Relaxed crystal structures

Tm4HfN5 (I4/m), relaxed in r2SCAN:
{"group": "I4/m", "cell": {"a": 7.454, "c": 4.72}, "sites": [["Tm", "8h", 0.2003, 0.4, 0], ["Hf", "2a", 0, 0, 0], ["N", "2b", 0, 0, 0.5], ["N", "8h", 0.0958, 0.7115, 0]]}

TmHfN2 (P4/mmm), relaxed in r2SCAN:
{"group": "P4/mmm", "cell": {"a": 3.281, "c": 4.626}, "sites": [["Tm", "1a", 0, 0, 0], ["Hf", "1d", 0.5, 0.5, 0.5], ["N", "1c", 0.5, 0.5, 0], ["N", "1b", 0, 0, 0.5]]}

LaHf2N3 (P-3m1), relaxed in r2SCAN:
{"group": "P-3m1", "cell": {"a": 3.283, "c": 8.619}, "sites": [["La", "1a", 0, 0, 0], ["Hf", "2d", "1/3", "2/3", 0.342], ["N", "1b", 0, 0, 0.5], ["N", "2d", "1/3", "2/3", 0.7825]]}

SrHf3N4 (R-3m), relaxed in r2SCAN:
{"group": "R-3m", "cell": {"a": 3.26, "c": 33.442}, "sites": [["Sr", "3a", 0, 0, 0], ["Hf", "3b", 0, 0, 0.5], ["Hf", "6c", 0, 0, 0.2454], ["N", "6c", 0, 0, 0.128], ["N", "6c", 0, 0, 0.3876]]}
